Relaxed point defects in Y4Si2O7S3 (I41/amd)

Each is one defect in a periodic cell, named by the atoms that it adds and removes. Nearby atoms may have rearranged, and its site needn't be the most stable one. Unless it was free, the lattice is the bulk crystal's, which may come from another functional.

O in place of one Y atom (O29S12Si8Y15, charge -1), loosely relaxed in r2SCAN:
64
Lattice="5.8368 5.8368 -6.819 5.8368 5.8368 6.819 5.8368 -5.8368 -6.819" pbc="T T T"
O 11.649 0.091 -11.393
O 9.798 -1.498 -9.731
Y 7.862 -0.953 -8.548
S 12.285 3.595 -8.547
O 11.118 2.743 -8.087
Y 8.905 2.738 -8.049
O 7.257 1.24 -7.387
O 7.308 4.44 -7.423
O 16.165 4.645 -7.354
S 13.128 5.168 -7.167
S 9.882 0.016 -6.842
O 7.26 -1.357 -6.253
O 14.405 2.814 -5.841
O 8.952 2.918 -5.789
Si 5.776 -4.433 -5.513
Si 5.859 -1.532 -5.467
O 11.667 2.691 -5.537
Y 7.891 0.834 -5.125
S 5.817 2.83 -5.083
Y 7.778 4.915 -5.088
Y 15.566 4.887 -5.029
Si 13.124 2.83 -4.81
Si 10.234 2.892 -4.776
O 5.845 -2.988 -4.715
Y 11.649 6.022 -4.585
O 5.862 -0.235 -4.463
O 10.201 4.331 -4.053
O 13.221 4.282 -4.1
O 9.999 1.5 -3.964
S 14.292 7.022 -3.592
S 8.936 -1.273 -3.484
S 8.922 6.993 -3.471
S 3.165 -1.25 -3.261
O 7.783 4.136 -2.967
O 7.543 1.376 -2.851
O 3.981 1.584 -2.934
Y 5.625 0.251 -2.289
O 11.666 5.944 -2.329
Si 7.338 2.845 -2.162
Si 4.297 2.99 -2.165
O 11.475 8.682 -1.953
Y 1.984 0.902 -1.737
Y 9.709 0.88 -1.742
S 11.652 2.85 -1.728
Y 9.634 4.819 -1.741
O 5.806 2.763 -1.595
Si 11.668 7.189 -1.285
Y 9.006 8.688 -1.293
Si 11.719 10.193 -1.334
O 8.463 2.738 -0.972
O 3.125 2.922 -1.025
O 10.265 6.951 -0.522
S 4.099 0.124 0.042
S 7.601 5.592 0.118
O 1.362 1.268 0.509
O 10.143 1.301 0.573
O 10.29 4.47 0.567
Y 3.093 2.856 1.199
Y 8.582 3.072 1.262
S 5.848 2.901 1.61
Y 9.593 6.646 1.665
Y 5.733 5.702 2.034
O 7.45 7.253 2.8
O 5.9 5.547 4.376

O in place of one Y atom (O29S12Si8Y15, charge -3), loosely relaxed in r2SCAN:
64
Lattice="5.8368 5.8368 -6.819 5.8368 5.8368 6.819 5.8368 -5.8368 -6.819" pbc="T T T"
O 11.712 0.112 -11.46
O 9.659 -1.716 -9.967
Y 7.888 -0.92 -8.645
S 11.756 3.038 -8.425
Y 9.146 2.566 -8.162
Y 14.419 2.866 -8.103
O 9.759 0.345 -7.925
O 16.102 4.559 -7.433
O 7.303 1.216 -7.337
O 7.265 4.686 -7.34
S 9.892 -0.179 -6.354
O 7.259 -1.347 -6.298
O 9.069 2.909 -5.896
O 14.373 2.931 -5.828
Si 5.857 -4.375 -5.518
Si 5.87 -1.495 -5.504
O 11.7 2.451 -5.332
S 5.86 2.89 -5.156
Y 15.559 4.968 -5.171
Y 7.88 4.978 -5.139
Y 7.798 0.964 -5.011
O 5.796 -2.934 -4.745
Si 10.231 2.9 -4.74
Si 13.163 2.895 -4.731
Y 11.722 6.145 -4.624
O 5.855 -0.243 -4.444
O 10.26 4.395 -4.146
O 13.103 4.365 -4.097
O 9.793 1.632 -3.837
S 14.369 7.036 -3.643
S 8.963 7.061 -3.474
S 8.767 -1.206 -3.398
S 3.006 -1.239 -3.306
O 7.89 4.142 -3.082
O 4.299 1.444 -2.792
O 7.354 1.439 -2.763
O 11.705 6.037 -2.325
Si 4.383 2.959 -2.212
Si 7.325 2.954 -2.174
Y 5.819 -0.183 -2.114
O 11.778 8.751 -1.977
S 11.697 2.886 -1.786
Y 9.701 4.891 -1.797
Y 9.65 0.909 -1.691
Y 2.073 0.926 -1.638
O 5.846 3.236 -1.583
Si 11.719 7.287 -1.26
Si 11.727 10.237 -1.312
O 3.209 2.981 -1.055
O 8.522 2.91 -1.043
O 10.266 7.127 -0.56
S 7.581 0.016 -0.025
S 4.153 0.201 0.054
S 7.658 5.762 0.054
O 10.272 1.354 0.507
O 10.308 4.555 0.524
O 1.466 1.42 0.551
Y 3.166 2.958 1.188
Y 8.599 3.035 1.177
S 5.901 3.047 1.69
Y 9.716 6.745 1.708
Y 6.088 5.789 2.185
O 7.71 7.378 2.924
O 5.877 5.636 4.424

O in place of one Y atom (O29S12Si8Y15, charge -5), loosely relaxed in r2SCAN:
64
Lattice="5.8368 5.8368 -6.819 5.8368 5.8368 6.819 5.8368 -5.8368 -6.819" pbc="T T T"
O 11.671 0.227 -11.329
S 8.845 1.226 -10.301
Y 11.633 0.215 -9.034
S 11.748 2.995 -8.622
Y 14.583 2.987 -8.173
Y 9.004 3.01 -8.092
O 7.446 1.708 -7.551
O 7.278 4.56 -7.371
O 16.109 4.608 -7.334
S 10.058 0.031 -6.77
S 9.978 5.798 -6.819
O 6.038 0.099 -6.683
O 14.387 2.849 -5.884
O 7.452 -1.597 -5.84
Si 5.832 -1.357 -5.725
O 8.984 2.918 -5.749
Si 5.787 -4.356 -5.593
O 11.673 3.077 -5.502
Y 7.778 0.788 -5.41
S 5.828 2.887 -5.189
Y 7.832 4.917 -5.136
Y 15.502 4.908 -5.082
O 5.508 -2.895 -4.982
Si 13.151 2.915 -4.825
Si 10.244 2.933 -4.722
Y 11.873 5.92 -4.52
O 5.766 -0.339 -4.352
O 13.425 4.32 -4.093
O 10.236 1.53 -3.948
O 10.043 4.346 -3.938
S 9.052 -1.182 -3.473
S 8.61 7.036 -3.449
O 4.078 1.538 -2.981
O 7.6 1.472 -3
O 4.445 4.332 -2.89
O 7.436 4.304 -2.886
O 11.573 6.142 -2.431
Y 5.809 -0.034 -2.217
Si 7.331 2.851 -2.182
Si 4.366 2.922 -2.146
O 11.467 8.703 -1.913
Y 9.713 0.913 -1.749
Y 1.969 1.011 -1.746
Y 9.698 4.973 -1.687
S 11.613 2.917 -1.55
O 5.862 2.604 -1.513
Si 11.681 10.167 -1.282
O 8.527 2.877 -1.076
Si 11.727 7.134 -1.129
O 3.237 2.814 -1.014
O 10.048 7.156 -0.694
S 7.557 -0.075 -0.124
S 7.461 5.783 -0.042
O 10.207 1.147 0.495
O 1.413 1.269 0.541
O 10.031 4.546 0.599
Y 3.178 2.859 1.18
Y 8.722 2.876 1.254
Y 9.725 6.69 1.55
S 5.945 2.84 1.669
Y 5.839 5.604 2.195
O 7.366 7.347 2.788
S 8.649 4.67 3.404
O 5.876 5.606 4.488

O in place of one Y atom (O29S12Si8Y15, charge -2, atomic moments summing to 0.7 μB), loosely relaxed in r2SCAN:
64
Lattice="5.8368 5.8368 -6.819 5.8368 5.8368 6.819 5.8368 -5.8368 -6.819" pbc="T T T"
O 11.69 0.089 -11.417
O 9.711 -1.668 -9.812
S 12.075 3.192 -8.672
Y 7.872 -0.994 -8.584
O 10.875 2.317 -8.267
Y 8.777 2.897 -8.1
O 7.32 1.242 -7.399
O 7.209 4.564 -7.406
O 16.071 4.559 -7.39
S 9.987 5.64 -6.917
S 9.86 -0.277 -6.612
O 7.18 -1.313 -6.274
O 8.955 2.852 -5.814
O 14.402 2.929 -5.821
Si 5.864 -4.423 -5.514
Si 5.795 -1.526 -5.466
O 11.684 2.621 -5.53
Y 7.86 0.845 -5.121
S 5.836 2.843 -5.111
Y 7.824 4.927 -5.097
Y 15.542 4.948 -5.086
Si 10.231 2.842 -4.79
Si 13.128 2.89 -4.794
O 5.853 -2.981 -4.721
Y 11.645 6.045 -4.632
O 5.796 -0.255 -4.433
O 10.203 4.287 -4.078
O 13.136 4.334 -4.088
O 9.994 1.45 -3.972
S 9.034 7.011 -3.556
S 14.388 7.018 -3.494
S 8.551 -1.285 -3.261
O 7.789 4.224 -3.001
O 7.531 1.473 -2.864
O 4.18 1.418 -2.838
O 11.705 5.958 -2.339
Y 5.896 0.043 -2.165
Si 4.34 2.896 -2.164
Si 7.34 2.944 -2.18
O 11.591 8.687 -1.975
Y 2.021 0.872 -1.697
Y 9.659 0.887 -1.716
S 11.686 2.849 -1.734
Y 9.667 4.847 -1.748
O 5.843 2.93 -1.558
Si 11.637 10.205 -1.353
Si 11.722 7.202 -1.294
Y 8.841 8.538 -1.236
O 3.165 2.825 -1.016
O 8.52 2.896 -1.035
O 10.338 6.966 -0.503
S 7.626 5.929 -0.065
S 7.54 0.112 0.044
O 10.264 1.316 0.533
O 1.473 1.319 0.551
O 10.214 4.447 0.589
Y 8.558 2.874 1.207
Y 3.098 3.042 1.224
S 5.832 2.965 1.648
Y 9.635 6.677 1.722
Y 5.933 5.746 2.024
O 7.559 7.348 2.853
S 8.698 4.576 3.38
O 5.795 5.563 4.359

O in place of one Y atom (O29S12Si8Y15, charge -4, atomic moments summing to 0.8 μB), loosely relaxed in r2SCAN:
64
Lattice="5.8368 5.8368 -6.819 5.8368 5.8368 6.819 5.8368 -5.8368 -6.819" pbc="T T T"
O 11.715 0.114 -11.457
O 9.659 -1.766 -9.988
Y 7.989 -0.852 -8.6
S 11.731 3.045 -8.375
O 9.69 0.503 -8.309
Y 9.147 2.532 -8.185
Y 14.368 2.796 -8.07
O 16.086 4.525 -7.427
O 7.287 1.196 -7.297
O 7.219 4.753 -7.329
O 7.266 -1.357 -6.261
S 9.94 -0.272 -6.244
O 9.066 2.912 -5.894
O 14.37 2.944 -5.804
Si 5.862 -4.375 -5.519
Si 5.86 -1.495 -5.497
O 11.707 2.45 -5.309
Y 15.555 4.971 -5.17
S 5.883 2.893 -5.141
Y 7.891 4.985 -5.145
Y 7.844 0.915 -5.026
O 5.747 -2.936 -4.742
Si 10.228 2.888 -4.742
Si 13.164 2.904 -4.696
Y 11.725 6.144 -4.617
O 5.839 -0.238 -4.448
O 10.263 4.379 -4.133
O 13.099 4.375 -4.081
O 9.779 1.631 -3.831
S 14.302 7.055 -3.744
S 8.994 7.053 -3.479
S 2.953 -1.225 -3.36
S 8.594 -1.24 -3.27
O 7.883 4.173 -3.08
O 4.319 1.416 -2.777
O 7.369 1.455 -2.779
O 11.722 6.034 -2.308
Si 4.387 2.935 -2.206
Si 7.327 2.968 -2.193
Y 5.881 -0.197 -2.116
O 11.832 8.747 -1.959
S 11.699 2.866 -1.775
Y 9.724 4.877 -1.802
Y 9.635 0.894 -1.703
Y 2.067 0.938 -1.623
O 5.852 3.228 -1.585
Si 11.706 10.238 -1.315
Si 11.728 7.283 -1.246
O 8.528 2.923 -1.063
O 3.22 2.96 -1.045
O 10.277 7.143 -0.551
S 7.573 0.072 -0.003
S 4.159 0.18 0.049
S 7.69 5.815 0.017
O 10.292 1.333 0.484
O 10.312 4.557 0.507
O 1.487 1.453 0.585
Y 8.606 3.011 1.149
Y 3.198 3.017 1.219
S 5.91 3.045 1.686
Y 9.729 6.758 1.723
Y 6.124 5.754 2.162
O 7.727 7.385 2.943
O 5.83 5.612 4.397

O in place of one Si atom (O29S12Si7Y16, charge -2), loosely relaxed in r2SCAN:
64
Lattice="5.8368 5.8368 -6.819 5.8368 5.8368 6.819 5.8368 -5.8368 -6.819" pbc="T T T"
O 11.688 0.097 -11.214
O 9.968 -1.552 -9.716
Y 11.612 0.048 -9.091
Y 7.927 -0.936 -8.455
S 11.506 2.669 -8.377
Y 14.275 2.825 -7.966
Y 8.792 2.859 -8.029
O 16.045 4.402 -7.502
O 7.248 4.631 -7.389
O 7.301 1.217 -7.271
S 12.666 5.646 -6.933
S 10.559 5.732 -6.885
S 9.967 -0.072 -6.741
O 5.604 -3.135 -6.539
O 7.346 -1.366 -6.269
O 8.989 2.984 -5.759
Si 5.82 -1.55 -5.667
O 14.379 3.042 -5.679
O 11.695 2.82 -5.425
Y 7.875 0.936 -5.063
S 5.902 2.935 -5.142
Y 15.738 4.976 -5.142
Y 7.713 5.112 -5.08
O 5.892 -0.026 -4.777
Si 10.235 2.94 -4.713
Si 13.117 2.971 -4.652
Y 11.702 6.167 -4.37
O 5.39 -2.393 -4.348
O 10.081 1.506 -3.938
O 10.179 4.316 -3.866
O 13.102 4.322 -3.783
S 8.952 7.063 -3.366
S 8.457 -1.266 -3.312
S 14.479 6.974 -3.339
O 4.255 1.427 -2.883
O 7.571 1.554 -2.843
O 7.558 4.37 -2.808
Y 5.668 -0.77 -2.728
Si 4.418 2.861 -2.156
O 11.672 5.974 -2.146
Si 7.352 2.938 -2.047
O 11.945 8.694 -1.99
Y 9.513 0.77 -1.731
Y 9.569 4.98 -1.688
Y 2.109 0.849 -1.644
S 11.629 2.751 -1.385
O 5.854 3.034 -1.424
Si 11.68 10.184 -1.364
Si 11.706 7.298 -1.179
O 3.172 2.885 -1.096
O 8.573 2.96 -0.964
O 10.232 7.304 -0.542
S 7.561 6.08 -0.064
O 9.418 0.81 0.421
O 10.238 4.809 0.428
O 2.263 1.039 0.511
Y 3.111 2.883 1.216
Y 9.275 2.739 1.313
S 5.866 3.004 1.725
Y 9.727 6.82 1.655
Y 5.945 5.741 2.124
O 7.468 7.403 2.961
S 8.718 4.658 3.449
O 5.782 5.575 4.385

O in place of one Si atom (O29S12Si7Y16, charge -6), loosely relaxed in r2SCAN:
64
Lattice="5.8368 5.8368 -6.819 5.8368 5.8368 6.819 5.8368 -5.8368 -6.819" pbc="T T T"
O 11.637 0.1 -10.973
S 8.721 1.17 -10.066
O 9.814 -1.517 -9.766
Y 11.456 0.108 -8.958
Y 7.786 -0.948 -8.502
S 11.509 2.788 -8.523
Y 8.805 2.957 -8.073
Y 14.255 2.884 -7.976
O 7.544 4.587 -7.464
O 7.26 1.09 -7.269
S 13.196 5.361 -6.969
O 17.397 5.802 -6.815
S 9.943 -0.181 -6.598
O 7.255 -1.388 -6.241
O 9.065 2.849 -5.826
O 14.437 2.956 -5.651
Si 5.788 -1.451 -5.552
O 11.732 2.605 -5.35
S 5.938 2.98 -5.287
Y 15.775 5.149 -5.27
Y 7.554 5.37 -5.197
Y 7.871 0.952 -5.037
O 5.301 -2.744 -4.808
Si 10.238 2.895 -4.712
Y 11.703 6.057 -4.68
O 5.867 -0.091 -4.575
Si 13.173 2.941 -4.63
O 10.258 4.355 -4.035
O 9.95 1.529 -3.858
O 13.104 4.377 -3.921
S 8.478 -1.194 -3.364
S 2.991 -1.029 -3.377
S 8.99 7.106 -3.392
O 7.728 4.323 -2.973
O 4.462 1.571 -2.931
O 7.358 1.545 -2.765
Y 5.791 -0.284 -2.292
O 11.687 6.1 -2.338
Si 4.38 2.964 -2.164
Si 7.347 3.016 -2.102
Y 9.665 4.969 -1.789
O 12.053 8.803 -1.826
S 11.58 2.919 -1.594
Y 9.674 0.773 -1.468
O 5.841 3.344 -1.509
Y 1.816 0.964 -1.35
Si 11.723 7.335 -1.241
O 3.171 2.908 -1.081
Si 11.714 10.319 -1.072
O 8.506 3.028 -0.972
O 10.071 10.069 -0.841
O 10.252 7.248 -0.585
S 4.263 0.054 -0.077
S 7.564 6.041 -0.071
O 10.288 4.845 0.409
O 9.437 1.16 0.613
O 1.867 1.497 0.724
Y 3.148 3.008 1.263
Y 9.01 3 1.351
S 6.005 2.986 1.729
Y 9.756 6.854 1.687
Y 6.006 5.794 2.26
O 7.6 7.416 3.033
O 5.823 5.519 4.392

O in place of one Si atom (O29S12Si7Y16, charge +1, atomic moments summing to 0.7 μB), loosely relaxed in r2SCAN:
64
Lattice="5.8368 5.8368 -6.819 5.8368 5.8368 6.819 5.8368 -5.8368 -6.819" pbc="T T T"
O 11.672 0.041 -11.379
S 8.961 1.226 -10.002
O 10.152 -1.493 -9.561
Y 11.637 0.473 -9.281
Y 8.025 -0.841 -8.409
S 11.544 3.331 -8.355
Y 8.793 3.051 -8.023
Y 14.309 2.966 -7.928
O 16.083 4.491 -7.374
O 7.259 1.099 -7.291
O 7.233 4.727 -7.303
S 10.017 5.544 -6.899
S 13.382 5.64 -6.795
S 10.006 -0.199 -6.628
O 7.221 -1.546 -6.197
O 8.978 2.85 -5.762
O 14.414 2.918 -5.624
Si 5.753 -1.562 -5.478
O 11.691 3.275 -5.303
Y 7.902 0.851 -5.108
S 5.899 2.8 -5.102
Y 15.711 4.849 -5.007
Y 7.678 4.923 -4.983
O 5.241 -2.952 -4.916
Si 10.196 2.979 -4.689
Si 13.15 3.004 -4.603
O 5.856 -0.235 -4.477
Y 11.67 5.862 -4.533
O 10.21 1.571 -3.894
O 9.892 4.388 -3.899
O 13.105 1.62 -3.789
O 13.4 4.414 -3.82
S 8.713 -1.2 -3.354
S 8.461 7.166 -3.323
O 4.108 1.493 -2.9
O 7.651 1.551 -2.833
O 7.36 4.379 -2.689
Y 5.901 0.075 -2.319
O 11.63 6.01 -2.319
Si 4.386 2.882 -2.078
Si 7.332 2.926 -1.989
O 12.009 8.733 -1.9
Y 9.657 0.8 -1.782
Y 2.054 0.829 -1.728
S 11.638 3.254 -1.677
Y 9.416 5.135 -1.652
O 5.843 2.568 -1.396
Si 11.705 7.261 -1.258
Si 11.688 10.202 -1.272
O 11.671 1.848 -0.962
O 3.108 2.877 -1.049
O 8.58 2.971 -0.937
O 10.215 7.275 -0.627
S 7.45 6.177 -0.033
O 10.287 4.779 0.437
O 8.913 0.716 0.475
O 2.965 0.77 0.517
Y 3.202 2.987 1.282
Y 8.961 2.861 1.375
Y 9.712 6.758 1.624
S 5.886 2.71 1.746
Y 5.964 5.59 2.197
S 8.579 4.704 3.317
O 5.8 5.527 4.409

S in place of one Y atom (O28S13Si8Y15, charge +1), loosely relaxed in r2SCAN:
64
Lattice="5.8368 5.8368 -6.819 5.8368 5.8368 6.819 5.8368 -5.8368 -6.819" pbc="T T T"
O 11.672 0.144 -11.384
O 9.636 -1.647 -9.844
Y 7.768 -1.029 -8.631
S 11.621 2.567 -8.453
S 11.662 0.537 -8.233
Y 8.682 2.871 -8.088
Y 14.527 2.963 -8.064
O 16.115 4.525 -7.403
O 7.282 4.626 -7.354
O 7.257 1.207 -7.303
S 10.058 0.092 -7.027
S 13.355 5.565 -6.939
O 7.304 -1.296 -6.265
O 8.98 2.929 -5.84
O 14.384 2.886 -5.787
Si 5.839 -1.437 -5.561
Si 5.81 -4.388 -5.513
O 11.671 2.478 -5.424
S 5.858 2.931 -5.081
Y 7.832 5.006 -5.064
Y 15.536 4.957 -5.09
Y 7.765 1.005 -5.004
O 5.698 -2.895 -4.829
Si 10.217 2.899 -4.771
Si 13.124 2.857 -4.744
Y 11.713 6.111 -4.634
O 5.861 -0.204 -4.464
Y 11.62 -0.01 -4.548
O 13.08 4.314 -4.072
O 10.271 4.361 -4.111
O 9.872 1.525 -3.937
S 8.79 -1.194 -3.471
S 14.368 7.016 -3.49
S 8.93 7.055 -3.419
S 3.109 -1.197 -3.317
O 7.904 4.11 -3.024
O 4.29 1.497 -2.782
O 7.356 1.44 -2.728
O 11.662 6.017 -2.312
Y 5.756 -0.098 -2.174
Si 7.311 2.948 -2.097
Si 4.36 2.993 -2.133
O 11.859 8.737 -1.974
Y 9.719 4.823 -1.844
Y 9.582 0.88 -1.652
S 11.644 2.85 -1.694
Y 2.059 0.923 -1.646
O 5.832 3.261 -1.532
Si 11.68 7.268 -1.261
Si 11.713 10.225 -1.309
O 3.18 2.933 -0.987
O 8.467 2.886 -0.928
O 10.237 7.202 -0.536
S 7.433 5.949 -0.21
S 4.14 0.079 0.027
O 10.198 1.272 0.549
O 10.225 4.675 0.523
O 1.43 1.369 0.574
Y 3.12 2.843 1.25
Y 8.71 2.937 1.306
S 5.921 3.149 1.625
Y 9.769 6.856 1.768
O 7.604 7.295 2.879
O 5.858 5.633 4.449

S in place of one Y atom (O28S13Si8Y15, charge -1), loosely relaxed in r2SCAN:
64
Lattice="5.8368 5.8368 -6.819 5.8368 5.8368 6.819 5.8368 -5.8368 -6.819" pbc="T T T"
O 11.631 0.107 -11.439
O 9.671 -1.611 -9.834
S 11.148 1.165 -8.711
Y 7.778 -1.012 -8.63
Y 8.835 2.745 -8.095
S 11.865 2.994 -8.121
Y 14.611 2.961 -8.076
O 7.227 1.251 -7.356
O 7.31 4.5 -7.418
O 16.153 4.614 -7.383
S 10.108 0.242 -7.132
S 13.355 5.586 -6.959
O 7.367 -1.268 -6.268
O 8.99 2.941 -5.827
O 14.391 2.869 -5.79
Si 5.8 -4.404 -5.542
Si 5.932 -1.491 -5.521
O 11.664 2.474 -5.358
S 5.826 2.884 -5.096
Y 7.79 4.945 -5.104
Y 15.49 4.962 -5.098
Y 7.775 0.979 -5.044
O 5.939 -2.95 -4.778
Si 13.141 2.832 -4.736
Si 10.208 2.899 -4.73
Y 11.684 6.088 -4.622
O 5.894 -0.247 -4.448
O 13.109 4.3 -4.079
O 10.24 4.362 -4.079
O 9.843 1.523 -3.93
S 14.175 7.039 -3.614
S 8.887 -1.208 -3.523
S 8.841 7.015 -3.396
S 3.211 -1.271 -3.248
O 7.855 4.109 -3.04
O 7.366 1.401 -2.784
O 4.225 1.487 -2.802
O 11.623 5.98 -2.308
Y 5.715 -0.115 -2.173
Si 7.298 2.906 -2.152
Si 4.346 2.98 -2.152
O 11.613 8.718 -2.008
Y 9.637 4.852 -1.762
Y 2.061 0.893 -1.69
Y 9.616 0.887 -1.668
S 11.659 2.849 -1.723
O 5.826 3.141 -1.536
Si 11.637 7.25 -1.285
Si 11.72 10.209 -1.345
O 8.48 2.827 -1.006
O 3.164 2.954 -1.003
O 10.213 7.108 -0.534
S 4.112 0.144 0.07
S 7.656 5.625 0.217
O 1.392 1.267 0.499
O 10.356 4.537 0.528
O 10.168 1.372 0.571
Y 3.08 2.77 1.245
Y 8.548 3.095 1.215
S 5.793 3.05 1.623
Y 9.682 6.714 1.715
Y 5.795 5.794 2.149
O 7.615 7.297 2.912
O 5.906 5.602 4.401

S in place of one Y atom (O28S13Si8Y15, charge -3), loosely relaxed in r2SCAN:
64
Lattice="5.8368 5.8368 -6.819 5.8368 5.8368 6.819 5.8368 -5.8368 -6.819" pbc="T T T"
O 11.698 0.112 -11.446
O 9.559 -1.855 -10.062
Y 7.823 -0.981 -8.686
S 11.667 3.112 -8.417
Y 8.988 2.771 -8.177
S 10.182 0.272 -8.061
Y 14.313 2.788 -8.098
O 16.099 4.51 -7.446
O 7.279 4.671 -7.369
O 7.318 1.182 -7.348
O 7.26 -1.366 -6.294
S 9.948 -0.276 -6.115
O 9.052 2.903 -5.905
O 14.339 2.949 -5.841
Si 5.85 -4.385 -5.521
Si 5.853 -1.492 -5.524
O 11.677 2.413 -5.305
S 5.878 2.903 -5.163
Y 15.555 4.95 -5.202
Y 7.88 4.983 -5.133
Y 7.789 0.965 -5.016
O 5.737 -2.936 -4.77
Si 10.208 2.886 -4.742
Si 13.139 2.894 -4.732
Y 11.699 6.131 -4.64
O 5.833 -0.235 -4.47
O 10.236 4.388 -4.155
O 13.04 4.37 -4.12
O 9.706 1.677 -3.806
S 14.383 7.023 -3.637
S 8.97 7.059 -3.499
S 8.647 -1.227 -3.337
O 7.864 4.173 -3.077
O 4.298 1.4 -2.778
O 7.335 1.458 -2.773
O 11.688 6.035 -2.34
Si 4.357 2.929 -2.228
Si 7.306 2.973 -2.185
Y 5.858 -0.16 -2.125
O 11.879 8.743 -1.995
S 11.686 2.863 -1.791
Y 9.682 4.894 -1.804
Y 9.628 0.884 -1.72
Y 2.071 0.934 -1.63
O 5.818 3.244 -1.616
Si 11.737 7.282 -1.275
Si 11.719 10.222 -1.323
O 8.505 2.921 -1.055
O 3.209 2.969 -1.046
O 10.288 7.17 -0.572
S 7.577 0.083 0.009
S 4.149 0.173 0.044
S 7.676 5.869 -0.012
O 10.285 1.315 0.474
O 10.297 4.561 0.489
O 1.465 1.416 0.563
Y 8.644 2.937 1.153
Y 3.168 2.962 1.212
S 5.934 2.995 1.647
Y 9.736 6.777 1.689
Y 6.265 5.691 2.208
O 7.732 7.393 2.926
S 8.736 4.627 3.373
O 5.857 5.628 4.42

S in place of one Y atom (O28S13Si8Y15, charge -5), loosely relaxed in r2SCAN:
64
Lattice="5.8368 5.8368 -6.819 5.8368 5.8368 6.819 5.8368 -5.8368 -6.819" pbc="T T T"
O 11.676 0.016 -11.669
O 9.669 -1.647 -9.938
S 11.68 1.028 -8.979
Y 7.804 -0.963 -8.607
Y 9.618 2.274 -8.169
Y 13.737 2.279 -8.167
S 11.681 3.777 -7.471
O 7.289 1.112 -7.382
O 7.22 4.797 -7.35
O 16.131 4.798 -7.352
S 9.838 -0.204 -6.569
O 7.267 -4.33 -6.297
O 7.22 -1.38 -6.271
O 14.304 2.849 -5.887
O 9.047 2.851 -5.889
Si 5.839 -4.364 -5.527
Si 5.839 -1.533 -5.458
S 5.838 2.84 -5.279
O 11.675 2.264 -5.204
Y 7.881 4.954 -5.208
Y 15.471 4.953 -5.208
Y 7.806 0.873 -5.1
O 5.839 -2.953 -4.664
Si 10.195 2.812 -4.73
Si 13.156 2.81 -4.728
Y 11.674 6.097 -4.629
O 5.839 -0.226 -4.471
O 10.257 4.305 -4.15
O 13.095 4.303 -4.147
O 9.763 1.491 -3.872
S 9.022 6.969 -3.574
S 14.327 6.97 -3.575
S 3.202 -1.323 -3.174
S 8.473 -1.323 -3.173
O 7.846 4.184 -3.122
O 4.311 1.512 -2.829
O 7.364 1.509 -2.827
O 11.675 6.029 -2.353
Si 4.359 3.004 -2.198
Si 7.318 3.002 -2.198
Y 5.836 -0.031 -2.147
O 11.675 8.758 -1.861
S 11.676 2.865 -1.847
Y 9.71 4.871 -1.79
Y 2.069 0.88 -1.653
Y 9.608 0.881 -1.653
O 5.839 3.227 -1.568
Si 11.676 10.269 -1.275
Si 11.675 7.266 -1.231
O 3.145 2.979 -1.09
O 8.53 2.978 -1.088
O 10.223 6.949 -0.565
S 4.113 0.46 0.114
S 7.566 0.46 0.115
S 7.674 5.631 0.25
O 10.249 1.509 0.521
O 10.293 4.458 0.55
Y 3.138 2.981 1.199
Y 8.539 2.981 1.201
Y 9.709 6.71 1.719
S 5.84 3.08 1.828
Y 5.834 5.76 2.151
O 7.749 7.324 2.947
O 5.838 5.582 4.354

S in place of one Y atom (O28S13Si8Y15, charge -2, atomic moments summing to 0.7 μB), loosely relaxed in r2SCAN:
64
Lattice="5.8368 5.8368 -6.819 5.8368 5.8368 6.819 5.8368 -5.8368 -6.819" pbc="T T T"
O 11.648 0.076 -11.479
O 9.688 -1.601 -9.831
S 11.236 1.421 -8.868
Y 7.801 -1.002 -8.59
S 11.978 3.143 -8.205
Y 8.911 2.67 -8.086
O 7.234 1.248 -7.375
O 7.304 4.518 -7.417
O 16.148 4.631 -7.377
S 13.366 5.707 -6.898
S 9.854 -0.019 -6.796
O 7.277 -1.333 -6.269
O 9 2.934 -5.833
O 14.386 2.874 -5.812
Si 5.811 -4.407 -5.539
Si 5.877 -1.518 -5.482
O 11.664 2.497 -5.395
Y 7.826 0.903 -5.08
S 5.828 2.863 -5.126
Y 7.81 4.944 -5.122
Y 15.49 4.958 -5.102
Si 13.139 2.834 -4.751
O 5.886 -2.971 -4.74
Y 11.582 -0.067 -4.722
Si 10.213 2.894 -4.735
Y 11.688 6.083 -4.616
O 5.879 -0.257 -4.436
O 13.119 4.295 -4.08
O 10.232 4.361 -4.087
O 9.859 1.541 -3.904
S 14.209 7.021 -3.589
S 8.857 -1.213 -3.46
S 8.882 7.034 -3.444
S 3.208 -1.287 -3.225
O 7.837 4.135 -3.044
O 7.394 1.415 -2.798
O 4.222 1.489 -2.829
O 11.631 5.972 -2.309
Y 5.744 -0.061 -2.16
Si 7.304 2.914 -2.164
Si 4.345 2.975 -2.169
O 11.56 8.717 -1.979
Y 9.628 4.859 -1.759
Y 2.051 0.885 -1.701
Y 9.625 0.902 -1.669
S 11.652 2.856 -1.742
O 5.826 3.107 -1.541
Si 11.638 7.238 -1.281
Y 8.832 8.777 -1.273
Si 11.717 10.216 -1.338
O 3.143 2.914 -1.043
O 8.487 2.852 -1.018
O 10.217 7.053 -0.531
S 4.118 0.158 0.062
S 7.636 5.629 0.209
O 1.404 1.308 0.502
O 10.182 1.376 0.566
O 10.311 4.512 0.555
Y 3.118 2.87 1.204
Y 8.54 3.074 1.217
S 5.823 3.009 1.678
Y 9.666 6.697 1.723
O 7.613 7.306 2.901
O 5.894 5.592 4.39
